Relaxed structures from a DFT study of these cases:
- a single W adatom on bare AlN(10-10)
- a 2-atom W cluster on bare AlN(10-10)
- a 3-atom W cluster on bare AlN(10-10)
- a 4-atom W cluster on bare AlN(10-10)
- a 5-atom W cluster on bare AlN(10-10)
- a 6-atom W cluster on bare AlN(10-10)

They can include metastable forms and reference structures, such as a clean host or a free molecule. Learned potentials proposed many of the starting structures, and made any amorphous part.

A slab (Al48N48W3, net moment 2 μB), relaxed in PBEsol with the first 48 atoms held:
99
Lattice="10.556 0 0 -4.6852 8.7729 0 0 0 27.4" pbc="T T F"
N 8.3 0.931 2
N 0.482 2.393 2
N 3.22 3.856 2
N 5.958 5.318 2
N -1.861 6.78 2
N 0.877 8.242 2
Al 1.306 0.851 2.201
Al 4.044 2.313 2.201
Al 6.782 3.775 2.201
Al -1.037 5.237 2.201
Al 1.701 6.699 2.201
Al 4.439 8.161 2.201
Al 6.656 0.716 2.763
N 3.024 0.928 2.84
Al -1.162 2.178 2.763
N 5.762 2.39 2.84
Al 1.576 3.64 2.763
N -2.057 3.853 2.84
Al 4.313 5.102 2.763
N 0.681 5.315 2.84
Al -3.505 6.564 2.763
N 3.419 6.777 2.84
Al -0.767 8.026 2.763
N -4.399 8.239 2.84
N 6.92 0.221 4.64
N -0.898 1.683 4.64
N 1.84 3.146 4.64
N 4.577 4.608 4.64
N -3.241 6.07 4.64
N -0.503 7.532 4.64
Al -0.01 0.019 4.68
Al 2.728 1.482 4.68
Al 5.466 2.944 4.68
Al -2.352 4.406 4.68
Al 0.386 5.868 4.68
Al 3.124 7.33 4.68
Al 5.277 0.003 5.512
N 1.644 0.218 5.535
Al 8.015 1.465 5.512
N 4.381 1.681 5.535
Al 0.197 2.927 5.512
N 7.119 3.143 5.535
Al 2.935 4.389 5.512
N -0.699 4.605 5.535
Al 5.672 5.852 5.512
N 2.039 6.067 5.535
Al -2.146 7.314 5.512
N 4.776 7.529 5.535
N 8.293 0.954 7.314
Al 4.098 2.197 7.334
N 0.463 2.413 7.345
Al 6.847 3.665 7.334
N 3.203 3.872 7.328
N 5.953 5.341 7.327
Al 1.757 6.587 7.35
N -1.867 6.807 7.345
N 0.863 8.261 7.314
Al 1.367 0.735 7.353
Al -0.974 5.122 7.353
Al 4.501 8.052 7.35
Al 6.644 0.739 8.188
N 3.02 0.955 8.236
Al 9.362 2.185 8.232
N 5.748 2.415 8.195
Al 1.553 3.679 8.207
N 8.48 3.871 8.236
Al 4.29 5.145 8.179
N 0.662 5.343 8.243
Al -3.525 6.604 8.207
N 3.406 6.8 8.211
Al -0.755 8.057 8.232
N -4.412 8.271 8.243
N 6.933 0.197 9.944
Al 5.48 2.917 9.988
N 4.592 4.58 9.999
Al 2.715 1.426 10.065
N 9.643 1.648 10.072
N 1.856 3.119 10.059
Al -2.299 4.386 10.065
Al 0.405 5.835 10.125
N 7.328 6.042 10.059
Al 3.138 7.302 10.075
N -0.465 7.525 10.072
Al -4.678 8.758 10.125
Al 0.123 3.021 10.703
Al 2.894 4.504 10.735
Al 5.6 5.949 10.736
Al -2.183 7.427 10.703
N 4.397 1.656 10.843
N 7.131 3.116 10.842
N 1.66 0.204 10.912
N -0.696 4.583 10.912
N 2.055 6.06 10.886
N 4.773 7.512 10.886
Al 7.981 1.375 10.951
Al 0.686 8.754 10.95
W 4.726 1.836 12.813
W 6.798 2.943 12.813
W 6.686 0.66 13.3

A slab (Al48N48W3, net moment 2 μB), relaxed in rev-vdW-DF2 with the first 48 atoms held:
99
Lattice="10.556 0 0 -4.6852 8.7729 0 0 0 27.4" pbc="T T F"
N 8.3 0.931 2
N 0.482 2.393 2
N 3.22 3.856 2
N 5.958 5.318 2
N -1.861 6.78 2
N 0.877 8.242 2
Al 1.306 0.851 2.201
Al 4.044 2.313 2.201
Al 6.782 3.775 2.201
Al -1.037 5.237 2.201
Al 1.701 6.699 2.201
Al 4.439 8.161 2.201
Al 6.656 0.716 2.763
N 3.024 0.928 2.84
Al -1.162 2.178 2.763
N 5.762 2.39 2.84
Al 1.576 3.64 2.763
N -2.057 3.853 2.84
Al 4.313 5.102 2.763
N 0.681 5.315 2.84
Al -3.505 6.564 2.763
N 3.419 6.777 2.84
Al -0.767 8.026 2.763
N -4.399 8.239 2.84
N 6.92 0.221 4.64
N -0.898 1.683 4.64
N 1.84 3.146 4.64
N 4.577 4.608 4.64
N -3.241 6.07 4.64
N -0.503 7.532 4.64
Al -0.01 0.019 4.68
Al 2.728 1.482 4.68
Al 5.466 2.944 4.68
Al -2.352 4.406 4.68
Al 0.386 5.868 4.68
Al 3.124 7.33 4.68
Al 5.277 0.003 5.512
N 1.644 0.218 5.535
Al 8.015 1.465 5.512
N 4.381 1.681 5.535
Al 0.197 2.927 5.512
N 7.119 3.143 5.535
Al 2.935 4.389 5.512
N -0.699 4.605 5.535
Al 5.672 5.852 5.512
N 2.039 6.067 5.535
Al -2.146 7.314 5.512
N 4.776 7.529 5.535
N 8.293 0.954 7.321
Al 4.098 2.196 7.34
Al 6.848 3.665 7.34
N 3.203 3.873 7.334
N 5.953 5.341 7.334
N 0.863 8.261 7.321
Al 1.367 0.735 7.36
N 0.464 2.414 7.35
Al -0.974 5.122 7.36
Al 1.758 6.585 7.356
N -1.867 6.807 7.351
Al 4.502 8.051 7.356
Al 6.644 0.738 8.2
Al 9.362 2.186 8.243
N 5.748 2.416 8.208
Al 1.553 3.678 8.218
Al 4.291 5.144 8.192
Al -3.524 6.604 8.218
N 3.406 6.801 8.224
Al -0.756 8.057 8.243
N 3.02 0.956 8.251
N 8.479 3.871 8.251
N 0.661 5.343 8.256
N -4.412 8.272 8.256
N 6.932 0.199 9.962
Al 5.481 2.915 10.004
N 4.593 4.579 10.02
Al 2.72 1.428 10.087
N 9.643 1.65 10.089
N 1.856 3.119 10.077
Al -2.303 4.383 10.087
Al 0.402 5.835 10.145
N 7.328 6.042 10.077
Al 3.138 7.303 10.09
N -0.467 7.526 10.089
Al -4.677 8.76 10.145
Al 0.127 3.016 10.741
Al -2.181 7.421 10.741
Al 2.893 4.502 10.764
Al 5.602 5.948 10.764
N 1.663 0.203 10.933
N 4.402 1.658 10.873
N 7.126 3.113 10.873
N -0.697 4.58 10.932
N 2.055 6.059 10.901
N 4.774 7.511 10.901
Al 7.982 1.375 10.973
Al 0.686 8.753 10.973
W 4.725 1.824 12.866
W 6.809 2.937 12.866
W 6.696 0.64 13.344

A slab (Al48N48W3), relaxed in PBEsol with the first 48 atoms held:
99
Lattice="10.556 0 0 -4.6852 8.7729 0 0 0 27.4" pbc="T T F"
N 8.3 0.931 2
N 0.482 2.393 2
N 3.22 3.856 2
N 5.958 5.318 2
N -1.861 6.78 2
N 0.877 8.242 2
Al 1.306 0.851 2.201
Al 4.044 2.313 2.201
Al 6.782 3.775 2.201
Al -1.037 5.237 2.201
Al 1.701 6.699 2.201
Al 4.439 8.161 2.201
Al 6.656 0.716 2.763
N 3.024 0.928 2.84
Al -1.162 2.178 2.763
N 5.762 2.39 2.84
Al 1.576 3.64 2.763
N -2.057 3.853 2.84
Al 4.313 5.102 2.763
N 0.681 5.315 2.84
Al -3.505 6.564 2.763
N 3.419 6.777 2.84
Al -0.767 8.026 2.763
N -4.399 8.239 2.84
N 6.92 0.221 4.64
N -0.898 1.683 4.64
N 1.84 3.146 4.64
N 4.577 4.608 4.64
N -3.241 6.07 4.64
N -0.503 7.532 4.64
Al -0.01 0.019 4.68
Al 2.728 1.482 4.68
Al 5.466 2.944 4.68
Al -2.352 4.406 4.68
Al 0.386 5.868 4.68
Al 3.124 7.33 4.68
Al 5.277 0.003 5.512
N 1.644 0.218 5.535
Al 8.015 1.465 5.512
N 4.381 1.681 5.535
Al 0.197 2.927 5.512
N 7.119 3.143 5.535
Al 2.935 4.389 5.512
N -0.699 4.605 5.535
Al 5.672 5.852 5.512
N 2.039 6.067 5.535
Al -2.146 7.314 5.512
N 4.776 7.529 5.535
Al 1.357 0.734 7.345
N 8.292 0.956 7.344
Al 4.112 2.206 7.345
N 0.459 2.406 7.302
N 3.222 3.882 7.302
Al -0.991 5.117 7.335
N 5.941 5.338 7.344
Al 1.776 6.595 7.335
N -1.879 6.793 7.327
N 0.877 8.265 7.327
Al 6.849 3.658 7.375
Al 4.499 8.04 7.375
Al 1.558 3.672 8.142
Al 6.643 0.747 8.212
N 3.02 0.935 8.193
Al -1.162 2.216 8.225
Al 4.282 5.123 8.225
N 0.664 5.346 8.176
Al 7.033 6.592 8.212
Al -0.783 8.057 8.164
N 5.744 2.413 8.261
N -2.055 3.892 8.273
N 3.386 6.797 8.273
N -4.408 8.267 8.261
N 1.857 3.114 9.86
Al 2.734 1.471 10.014
Al 0.402 5.838 9.965
N -0.494 7.515 10.011
N 6.916 0.185 10.074
N -0.89 1.677 10.052
Al 5.482 2.93 10.143
N 4.578 4.597 10.053
N -3.208 6.053 10.074
Al 5.863 8.772 10.143
Al -2.296 4.367 10.163
Al 3.124 7.262 10.163
Al 5.187 0.135 10.694
Al 7.958 1.577 10.707
Al 5.611 5.962 10.707
Al -2.206 7.463 10.694
N 1.663 0.258 10.928
N 4.338 1.686 10.928
Al 0.259 2.913 10.881
N 7.135 3.133 10.914
Al 2.912 4.33 10.882
N 4.776 7.511 10.914
N -0.612 4.624 10.965
N 1.975 6.006 10.965
W 0.901 4.902 12.538
W 2.052 2.749 12.761
W 1.337 4.083 14.574

A slab (Al48N48W3), relaxed in rev-vdW-DF2 with the first 48 atoms held:
99
Lattice="10.556 0 0 -4.6852 8.7729 0 0 0 27.4" pbc="T T F"
N 8.3 0.931 2
N 0.482 2.393 2
N 3.22 3.856 2
N 5.958 5.318 2
N -1.861 6.78 2
N 0.877 8.242 2
Al 1.306 0.851 2.201
Al 4.044 2.313 2.201
Al 6.782 3.775 2.201
Al -1.037 5.237 2.201
Al 1.701 6.699 2.201
Al 4.439 8.161 2.201
Al 6.656 0.716 2.763
N 3.024 0.928 2.84
Al -1.162 2.178 2.763
N 5.762 2.39 2.84
Al 1.576 3.64 2.763
N -2.057 3.853 2.84
Al 4.313 5.102 2.763
N 0.681 5.315 2.84
Al -3.505 6.564 2.763
N 3.419 6.777 2.84
Al -0.767 8.026 2.763
N -4.399 8.239 2.84
N 6.92 0.221 4.64
N -0.898 1.683 4.64
N 1.84 3.146 4.64
N 4.577 4.608 4.64
N -3.241 6.07 4.64
N -0.503 7.532 4.64
Al -0.01 0.019 4.68
Al 2.728 1.482 4.68
Al 5.466 2.944 4.68
Al -2.352 4.406 4.68
Al 0.386 5.868 4.68
Al 3.124 7.33 4.68
Al 5.277 0.003 5.512
N 1.644 0.218 5.535
Al 8.015 1.465 5.512
N 4.381 1.681 5.535
Al 0.197 2.927 5.512
N 7.119 3.143 5.535
Al 2.935 4.389 5.512
N -0.699 4.605 5.535
Al 5.672 5.852 5.512
N 2.039 6.067 5.535
Al -2.146 7.314 5.512
N 4.776 7.529 5.535
N 8.292 0.957 7.349
N 0.46 2.407 7.31
N 3.221 3.881 7.31
Al -0.991 5.116 7.34
N 5.941 5.339 7.349
Al 1.776 6.593 7.34
N -1.879 6.795 7.332
N 0.875 8.266 7.332
Al 1.358 0.734 7.352
Al 4.112 2.205 7.353
Al 6.849 3.658 7.38
Al 4.498 8.04 7.381
Al 6.643 0.748 8.224
N 3.017 0.94 8.21
Al -1.161 2.215 8.238
Al 1.562 3.666 8.164
Al 4.282 5.122 8.238
N 0.667 5.342 8.183
Al 7.031 6.593 8.224
Al -0.786 8.061 8.177
N 5.745 2.415 8.27
N -2.055 3.891 8.282
N 3.386 6.797 8.282
N -4.411 8.267 8.27
N 1.856 3.117 9.896
Al 2.735 1.468 10.045
Al 0.401 5.838 9.969
N -0.493 7.514 10.023
N 6.92 0.186 10.088
N -0.885 1.679 10.075
N 4.574 4.595 10.075
N -3.212 6.051 10.087
Al 5.483 2.928 10.159
Al -2.3 4.369 10.176
Al 3.125 7.266 10.177
Al 5.865 8.77 10.159
Al 5.195 0.123 10.732
Al 7.964 1.571 10.746
Al 5.613 5.953 10.746
Al -2.2 7.449 10.731
N 1.665 0.243 10.937
N 4.349 1.677 10.937
Al 0.258 2.92 10.918
N 7.138 3.13 10.932
Al 2.908 4.334 10.918
N 4.776 7.506 10.932
N -0.616 4.629 10.97
N 1.973 6.009 10.971
W 0.865 4.969 12.579
W 2.008 2.83 12.883
W 1.274 4.226 14.664

A slab (Al48N48W4), relaxed in r2SCAN+rVV10 with the first 48 atoms held:
100
Lattice="10.556 0 0 -4.6852 8.7729 0 0 0 27.4" pbc="T T F"
N 8.3 0.931 2
N 0.482 2.393 2
N 3.22 3.856 2
N 5.958 5.318 2
N -1.861 6.78 2
N 0.877 8.242 2
Al 1.306 0.851 2.201
Al 4.044 2.313 2.201
Al 6.782 3.775 2.201
Al -1.037 5.237 2.201
Al 1.701 6.699 2.201
Al 4.439 8.161 2.201
Al 6.656 0.716 2.763
N 3.024 0.928 2.84
Al -1.162 2.178 2.763
N 5.762 2.39 2.84
Al 1.576 3.64 2.763
N -2.057 3.853 2.84
Al 4.313 5.102 2.763
N 0.681 5.315 2.84
Al -3.505 6.564 2.763
N 3.419 6.777 2.84
Al -0.767 8.026 2.763
N -4.399 8.239 2.84
N 6.92 0.221 4.64
N -0.898 1.683 4.64
N 1.84 3.146 4.64
N 4.577 4.608 4.64
N -3.241 6.07 4.64
N -0.503 7.532 4.64
Al -0.01 0.019 4.68
Al 2.728 1.482 4.68
Al 5.466 2.944 4.68
Al -2.352 4.406 4.68
Al 0.386 5.868 4.68
Al 3.124 7.33 4.68
Al 5.277 0.003 5.512
N 1.644 0.218 5.535
Al 8.015 1.465 5.512
N 4.381 1.681 5.535
Al 0.197 2.927 5.512
N 7.119 3.143 5.535
Al 2.935 4.389 5.512
N -0.699 4.605 5.535
Al 5.672 5.852 5.512
N 2.039 6.067 5.535
Al -2.146 7.314 5.512
N 4.776 7.529 5.535
Al 1.371 0.737 7.348
N 8.298 0.956 7.323
Al 4.101 2.209 7.335
N 0.487 2.422 7.331
Al 6.835 3.67 7.335
N 3.212 3.876 7.308
Al -0.978 5.121 7.348
N 5.945 5.336 7.308
Al 1.758 6.578 7.345
N -1.888 6.792 7.331
Al 4.507 8.046 7.345
N 0.858 8.257 7.323
Al 6.648 0.73 8.161
N 3.03 0.953 8.232
Al -1.16 2.207 8.179
N 5.758 2.397 8.225
Al 1.585 3.693 8.212
N 8.475 3.862 8.232
Al 4.285 5.154 8.186
N 0.659 5.341 8.225
Al 7.002 6.586 8.213
N 3.396 6.819 8.196
Al -0.792 8.041 8.179
N -4.409 8.272 8.224
N 4.579 4.604 9.927
N 6.931 0.2 9.999
N -0.865 1.666 10.026
Al 5.455 2.965 10.009
N 1.879 3.141 10.032
N 7.297 6.035 10.033
N -0.507 7.495 10.026
Al 2.701 1.452 10.059
Al -2.312 4.412 10.059
Al 0.428 5.816 10.107
Al 3.162 7.258 10.073
Al 5.881 8.728 10.107
Al 5.255 0.031 10.666
Al 8.004 1.5 10.665
Al 0.174 3.044 10.677
Al -2.23 7.398 10.677
N 1.669 0.197 10.872
N 4.412 1.626 10.921
N 7.147 3.088 10.921
N -0.695 4.572 10.873
N 2.05 6.064 10.861
N 4.772 7.518 10.862
Al 2.956 4.481 10.954
Al 5.585 5.885 10.953
W 4.211 2.65 12.76
W 6.409 3.827 12.76
W 4.431 4.882 13.507
W 5.34 3.183 14.936

A slab (Al48N48W4), relaxed in r2SCAN+rVV10 with the first 48 atoms held:
100
Lattice="10.556 0 0 -4.6852 8.7729 0 0 0 27.4" pbc="T T F"
N 8.3 0.931 2
N 0.482 2.393 2
N 3.22 3.856 2
N 5.958 5.318 2
N -1.861 6.78 2
N 0.877 8.242 2
Al 1.306 0.851 2.201
Al 4.044 2.313 2.201
Al 6.782 3.775 2.201
Al -1.037 5.237 2.201
Al 1.701 6.699 2.201
Al 4.439 8.161 2.201
Al 6.656 0.716 2.763
N 3.024 0.928 2.84
Al -1.162 2.178 2.763
N 5.762 2.39 2.84
Al 1.576 3.64 2.763
N -2.057 3.853 2.84
Al 4.313 5.102 2.763
N 0.681 5.315 2.84
Al -3.505 6.564 2.763
N 3.419 6.777 2.84
Al -0.767 8.026 2.763
N -4.399 8.239 2.84
N 6.92 0.221 4.64
N -0.898 1.683 4.64
N 1.84 3.146 4.64
N 4.577 4.608 4.64
N -3.241 6.07 4.64
N -0.503 7.532 4.64
Al -0.01 0.019 4.68
Al 2.728 1.482 4.68
Al 5.466 2.944 4.68
Al -2.352 4.406 4.68
Al 0.386 5.868 4.68
Al 3.124 7.33 4.68
Al 5.277 0.003 5.512
N 1.644 0.218 5.535
Al 8.015 1.465 5.512
N 4.381 1.681 5.535
Al 0.197 2.927 5.512
N 7.119 3.143 5.535
Al 2.935 4.389 5.512
N -0.699 4.605 5.535
Al 5.672 5.852 5.512
N 2.039 6.067 5.535
Al -2.146 7.314 5.512
N 4.776 7.529 5.535
Al 1.366 0.736 7.345
N 8.29 0.953 7.312
Al 4.101 2.197 7.331
N 0.465 2.412 7.336
Al 6.846 3.663 7.331
N 3.206 3.872 7.324
Al -0.975 5.124 7.345
N 5.953 5.338 7.324
Al 1.757 6.588 7.343
N -1.868 6.804 7.337
Al 4.501 8.053 7.343
N 0.864 8.262 7.313
Al 6.644 0.738 8.19
N 3.019 0.955 8.221
Al 9.362 2.189 8.214
N 5.749 2.413 8.197
Al 1.552 3.678 8.189
N 8.48 3.871 8.22
Al 4.293 5.145 8.168
N 0.664 5.34 8.225
Al -3.525 6.605 8.192
N 3.408 6.798 8.198
Al -0.76 8.059 8.214
N -4.41 8.268 8.226
N 6.933 0.2 9.95
Al 2.719 1.436 10.047
N 9.651 1.652 10.04
Al 5.479 2.919 9.989
N 1.853 3.124 10.043
Al -2.31 4.389 10.045
N 4.591 4.583 9.995
N 7.325 6.046 10.044
N -0.474 7.521 10.042
Al 0.397 5.837 10.104
Al 3.138 7.308 10.053
Al -4.676 8.762 10.105
Al 0.123 3.02 10.686
Al 2.885 4.514 10.694
Al 5.601 5.954 10.718
Al -2.182 7.426 10.689
N 4.39 1.664 10.84
N 7.128 3.124 10.833
N 4.775 7.511 10.85
N 1.667 0.202 10.873
Al 8.006 1.382 10.933
N -0.699 4.576 10.871
N 2.051 6.063 10.85
Al 0.668 8.74 10.93
W 4.696 1.749 12.86
W 6.881 2.927 12.854
W 6.696 0.64 13.41
W 5.76 2.408 14.998

A slab (Al48N48W4), relaxed in r2SCAN+rVV10 with the first 48 atoms held:
100
Lattice="10.556 0 0 -4.6852 8.7729 0 0 0 27.4" pbc="T T F"
N 8.3 0.931 2
N 0.482 2.393 2
N 3.22 3.856 2
N 5.958 5.318 2
N -1.861 6.78 2
N 0.877 8.242 2
Al 1.306 0.851 2.201
Al 4.044 2.313 2.201
Al 6.782 3.775 2.201
Al -1.037 5.237 2.201
Al 1.701 6.699 2.201
Al 4.439 8.161 2.201
Al 6.656 0.716 2.763
N 3.024 0.928 2.84
Al -1.162 2.178 2.763
N 5.762 2.39 2.84
Al 1.576 3.64 2.763
N -2.057 3.853 2.84
Al 4.313 5.102 2.763
N 0.681 5.315 2.84
Al -3.505 6.564 2.763
N 3.419 6.777 2.84
Al -0.767 8.026 2.763
N -4.399 8.239 2.84
N 6.92 0.221 4.64
N -0.898 1.683 4.64
N 1.84 3.146 4.64
N 4.577 4.608 4.64
N -3.241 6.07 4.64
N -0.503 7.532 4.64
Al -0.01 0.019 4.68
Al 2.728 1.482 4.68
Al 5.466 2.944 4.68
Al -2.352 4.406 4.68
Al 0.386 5.868 4.68
Al 3.124 7.33 4.68
Al 5.277 0.003 5.512
N 1.644 0.218 5.535
Al 8.015 1.465 5.512
N 4.381 1.681 5.535
Al 0.197 2.927 5.512
N 7.119 3.143 5.535
Al 2.935 4.389 5.512
N -0.699 4.605 5.535
Al 5.672 5.852 5.512
N 2.039 6.067 5.535
Al -2.146 7.314 5.512
N 4.776 7.529 5.535
Al 1.36 0.738 7.326
N 8.288 0.955 7.342
Al 4.107 2.205 7.327
N 0.468 2.411 7.318
Al 6.848 3.666 7.341
N 3.212 3.877 7.318
Al -0.979 5.123 7.347
N 5.944 5.341 7.341
Al 1.763 6.588 7.347
N -1.874 6.796 7.316
Al 4.493 8.045 7.341
N 0.871 8.262 7.316
Al 6.632 0.725 8.213
N 3.018 0.939 8.185
Al -1.175 2.229 8.203
N 5.751 2.407 8.207
Al 1.549 3.69 8.175
N 8.479 3.885 8.235
Al 4.278 5.141 8.203
N 0.665 5.345 8.206
Al -3.5 6.59 8.213
N 3.403 6.811 8.236
Al -0.775 8.041 8.182
N -4.408 8.257 8.207
N 1.856 3.114 9.947
Al 2.732 1.474 9.957
N -0.889 1.667 10.036
Al 5.532 2.965 10.009
N 4.586 4.591 10.036
N -0.487 7.502 9.966
Al 5.807 8.75 10.009
N 6.911 0.181 10.066
Al -2.311 4.367 10.126
Al 0.417 5.809 10.081
N -3.202 6.055 10.066
Al 3.133 7.274 10.126
Al 7.951 1.562 10.677
Al 5.628 5.959 10.676
N 1.618 0.176 10.766
N 4.43 1.678 10.766
Al 0.201 2.985 10.838
Al 2.884 4.418 10.839
N 7.121 3.113 10.883
N -0.661 4.564 10.872
N 2.052 6.013 10.872
Al -2.094 7.339 10.87
N 4.8 7.511 10.883
Al 0.543 8.747 10.87
W 1.737 0.498 12.755
W 4.097 1.76 12.755
W 1.998 2.85 13.026
W -0.869 8.219 13.25

A slab (Al48N48W4), relaxed in r2SCAN+rVV10 with the first 48 atoms held:
100
Lattice="10.556 0 0 -4.6852 8.7729 0 0 0 27.4" pbc="T T F"
N 8.3 0.931 2
N 0.482 2.393 2
N 3.22 3.856 2
N 5.958 5.318 2
N -1.861 6.78 2
N 0.877 8.242 2
Al 1.306 0.851 2.201
Al 4.044 2.313 2.201
Al 6.782 3.775 2.201
Al -1.037 5.237 2.201
Al 1.701 6.699 2.201
Al 4.439 8.161 2.201
Al 6.656 0.716 2.763
N 3.024 0.928 2.84
Al -1.162 2.178 2.763
N 5.762 2.39 2.84
Al 1.576 3.64 2.763
N -2.057 3.853 2.84
Al 4.313 5.102 2.763
N 0.681 5.315 2.84
Al -3.505 6.564 2.763
N 3.419 6.777 2.84
Al -0.767 8.026 2.763
N -4.399 8.239 2.84
N 6.92 0.221 4.64
N -0.898 1.683 4.64
N 1.84 3.146 4.64
N 4.577 4.608 4.64
N -3.241 6.07 4.64
N -0.503 7.532 4.64
Al -0.01 0.019 4.68
Al 2.728 1.482 4.68
Al 5.466 2.944 4.68
Al -2.352 4.406 4.68
Al 0.386 5.868 4.68
Al 3.124 7.33 4.68
Al 5.277 0.003 5.512
N 1.644 0.218 5.535
Al 8.015 1.465 5.512
N 4.381 1.681 5.535
Al 0.197 2.927 5.512
N 7.119 3.143 5.535
Al 2.935 4.389 5.512
N -0.699 4.605 5.535
Al 5.672 5.852 5.512
N 2.039 6.067 5.535
Al -2.146 7.314 5.512
N 4.776 7.529 5.535
Al 1.367 0.747 7.342
N 8.304 0.958 7.326
Al 4.095 2.204 7.342
N 0.475 2.413 7.305
Al 6.839 3.657 7.349
N 3.207 3.872 7.305
Al -0.98 5.119 7.344
N 5.933 5.329 7.326
Al 1.768 6.586 7.344
N -1.878 6.798 7.323
Al 4.505 8.047 7.349
N 0.872 8.267 7.323
Al 6.658 0.742 8.178
Al -1.155 2.228 8.203
N 5.737 2.396 8.237
Al 1.545 3.697 8.179
N 8.479 3.878 8.222
Al 4.268 5.124 8.203
N 0.657 5.36 8.197
Al 7.028 6.577 8.177
N 3.409 6.808 8.222
Al -0.775 8.042 8.17
N -4.39 8.262 8.237
N 3.019 0.937 8.252
N 1.833 3.158 9.92
N 6.955 0.196 10.019
Al 2.708 1.52 10.047
N -0.868 1.669 10.011
N 4.573 4.574 10.01
N 7.316 6.027 10.019
N -0.488 7.503 10.007
Al 5.514 2.95 10.066
Al -2.304 4.348 10.105
Al 0.432 5.782 10.079
Al 3.145 7.258 10.105
Al 5.829 8.755 10.066
Al 5.278 0.024 10.677
Al 7.99 1.575 10.669
Al 5.594 5.933 10.669
Al -2.163 7.325 10.676
Al 0.206 2.994 10.944
N 7.13 3.107 10.874
Al 2.874 4.418 10.943
N -0.684 4.591 10.873
N 2.041 6.047 10.873
N 4.8 7.5 10.874
N 1.672 0.142 10.964
N 4.428 1.615 10.965
W 1.452 1.291 12.665
W 3.594 2.435 12.665
W 1.614 3.569 13.618
W 2.413 2.071 15.003

A slab (Al48N48W4), relaxed in r2SCAN+rVV10 with the first 48 atoms held:
100
Lattice="10.556 0 0 -4.6852 8.7729 0 0 0 27.4" pbc="T T F"
N 8.3 0.931 2
N 0.482 2.393 2
N 3.22 3.856 2
N 5.958 5.318 2
N -1.861 6.78 2
N 0.877 8.242 2
Al 1.306 0.851 2.201
Al 4.044 2.313 2.201
Al 6.782 3.775 2.201
Al -1.037 5.237 2.201
Al 1.701 6.699 2.201
Al 4.439 8.161 2.201
Al 6.656 0.716 2.763
N 3.024 0.928 2.84
Al -1.162 2.178 2.763
N 5.762 2.39 2.84
Al 1.576 3.64 2.763
N -2.057 3.853 2.84
Al 4.313 5.102 2.763
N 0.681 5.315 2.84
Al -3.505 6.564 2.763
N 3.419 6.777 2.84
Al -0.767 8.026 2.763
N -4.399 8.239 2.84
N 6.92 0.221 4.64
N -0.898 1.683 4.64
N 1.84 3.146 4.64
N 4.577 4.608 4.64
N -3.241 6.07 4.64
N -0.503 7.532 4.64
Al -0.01 0.019 4.68
Al 2.728 1.482 4.68
Al 5.466 2.944 4.68
Al -2.352 4.406 4.68
Al 0.386 5.868 4.68
Al 3.124 7.33 4.68
Al 5.277 0.003 5.512
N 1.644 0.218 5.535
Al 8.015 1.465 5.512
N 4.381 1.681 5.535
Al 0.197 2.927 5.512
N 7.119 3.143 5.535
Al 2.935 4.389 5.512
N -0.699 4.605 5.535
Al 5.672 5.852 5.512
N 2.039 6.067 5.535
Al -2.146 7.314 5.512
N 4.776 7.529 5.535
N 8.293 0.949 7.298
Al 4.099 2.198 7.343
N 0.466 2.409 7.326
Al 6.846 3.665 7.343
N 3.204 3.875 7.325
N 5.95 5.341 7.325
Al 1.763 6.591 7.342
N -1.865 6.802 7.326
Al 4.494 8.05 7.342
N 0.866 8.258 7.298
Al 1.367 0.733 7.354
Al -0.973 5.121 7.354
Al 6.625 0.773 8.15
N 3.01 0.959 8.232
Al 9.356 2.205 8.193
N 5.737 2.437 8.203
Al 1.56 3.655 8.189
N 8.481 3.881 8.232
Al 4.306 5.115 8.182
N 0.689 5.337 8.239
Al -3.509 6.586 8.189
N 3.417 6.78 8.246
Al -0.769 8.073 8.193
N 6.134 8.244 8.239
N 6.919 0.223 9.872
N 9.666 1.66 9.993
N 1.855 3.109 10.036
N 4.592 4.58 10.023
N -3.219 6.037 10.036
Al 3.108 7.359 10.038
N -0.488 7.512 9.993
Al 0.04 0.024 10.071
Al 2.782 1.428 10.124
Al 5.507 2.867 10.08
Al 8.218 4.331 10.124
Al 0.354 5.83 10.071
Al 0.127 3.012 10.677
Al 2.916 4.417 10.721
Al 5.66 5.882 10.721
Al -2.178 7.419 10.677
Al 5.293 0.052 10.871
N 1.66 0.185 10.873
Al 7.965 1.48 10.871
N 4.416 1.666 10.911
N 7.112 3.106 10.911
N -0.68 4.573 10.873
N 2.057 6.003 10.965
N 4.82 7.478 10.966
W 1.814 7.246 12.603
W 3.921 8.372 12.603
W 6.442 1.115 13.14
W 2.496 8.502 14.692
